Relaxed surfaces of K2MnCl2F4 (I4/mmm)

Miller indices refer to the conventional cell with roughly a = 6.8 Å, c = 8.9 Å. A slab's termination, or an adsorbate's site, needn't be the most stable one. Unless it was free, the lattice is the bulk crystal's, which may come from another functional.

A (101) slab (4 Cl, 8 F, 4 K and 2 Mn atoms), relaxed in r2SCAN+rVV10+U:
18
Lattice="6.3134 0 0 -2.895 5.6105 0 0 0 23.6312" pbc="T T F"
F 5.386 0.565 7.756
Cl -1.308 4.644 7.826
K 3.201 1.896 7.98
F 0.945 1.543 9.187
F 2.48 4.064 9.187
Mn -2.891 5.608 9.178
K 0.264 3.686 10.53
Cl 4.75 0.953 10.599
F -1.963 5.043 10.629
Cl 2.087 2.575 13.032
F -0.408 4.095 13.003
K -2.635 5.452 13.101
F -0.421 1.984 14.444
F 1.462 5.075 14.444
Mn 0.519 3.53 14.453
K 3.635 1.632 15.65
Cl -1.063 4.494 15.805
F 1.451 2.962 15.876

A (301) slab (12 Cl, 24 F, 12 K and 6 Mn atoms), relaxed in r2SCAN+rVV10+U:
54
Lattice="6.5699 0 0 -3.285 13.2395 0 0 0 29.6634" pbc="T T F"
F 3.285 4.676 7.842
K 0 7.137 9.026
Cl 3.285 7.336 9.084
F 1.469 5.088 9.578
Mn 3.285 5.077 9.555
F 5.101 5.088 9.578
F 0 9.544 9.902
Cl 3.285 2.832 10.132
K 0 3.075 10.089
K 3.285 11.964 11.144
Cl 0 12.204 11.142
F 3.285 5.48 11.339
Mn 0 9.957 11.644
F -1.809 9.95 11.657
F 1.809 9.95 11.657
F 0 1.209 11.909
Cl 0 7.708 12.202
K 3.285 7.876 12.25
K 3.285 3.74 13.231
Cl 0 3.881 13.167
F 0 10.369 13.408
Mn 0 1.633 13.681
F 1.802 1.631 13.677
F 4.768 1.631 13.677
F 3.285 6.164 14.233
Cl 3.285 12.631 14.241
K 0 12.81 14.316
K 0 8.646 15.348
F 0 2.053 15.43
Cl 3.285 8.825 15.423
F -1.483 6.587 15.986
F 1.483 6.587 15.986
Mn 3.285 6.584 15.982
F 0 11.087 16.255
K 0 4.477 16.434
Cl 3.285 4.336 16.497
K 0 0.341 17.414
Cl 3.285 0.509 17.461
F 3.285 7.009 17.755
F -1.809 11.506 18.005
Mn 0 11.5 18.019
F 1.809 11.506 18.005
F 0 2.737 18.324
Cl 0 9.253 18.521
K 3.285 9.492 18.52
Cl 0 5.385 19.531
K 3.285 5.142 19.575
F 0 11.913 19.761
Mn 0 3.139 20.108
F 1.816 3.128 20.085
F 4.754 3.128 20.085
Cl 0 0.881 20.579
K 3.285 1.08 20.638
F 0 3.54 21.821

A (101) slab (8 Cl, 16 F, 8 K and 4 Mn atoms), relaxed in r2SCAN+rVV10+U with the first 18 atoms held:
36
Lattice="6.3134 0 0 -2.895 5.6105 0 0 0 34.0504" pbc="T T F"
Cl 2.087 2.575 13.014
F -0.415 4.1 12.99
K -2.633 5.451 13.118
F -0.415 1.987 14.42
Mn 0.523 3.528 14.42
F 1.462 5.069 14.42
K 3.68 1.604 15.723
Cl -1.04 4.48 15.827
F 1.462 2.956 15.851
Cl 5.505 0.492 18.223
F 3.003 2.017 18.199
K 0.785 3.368 18.328
Mn 3.942 1.445 19.63
F -1.433 2.986 19.63
F 0.108 5.515 19.63
K -2.11 5.132 20.932
Cl 2.379 2.397 21.037
F 4.881 0.873 21.061
F 5.384 0.566 7.76
Cl -1.308 4.644 7.827
K 3.2 1.897 7.982
F 0.943 1.544 9.19
F 2.479 4.065 9.19
Mn -2.893 5.609 9.183
K 0.261 3.688 10.522
Cl 4.749 0.953 10.605
F -1.966 5.045 10.634
Cl -0.284 4.02 23.445
F -2.777 5.539 23.417
K 4.204 1.285 23.528
F 1.986 0.908 24.861
F 3.522 3.429 24.861
Mn -1.85 4.974 24.868
K 1.266 3.076 26.068
Cl 5.773 0.329 26.223
F -0.918 4.406 26.291
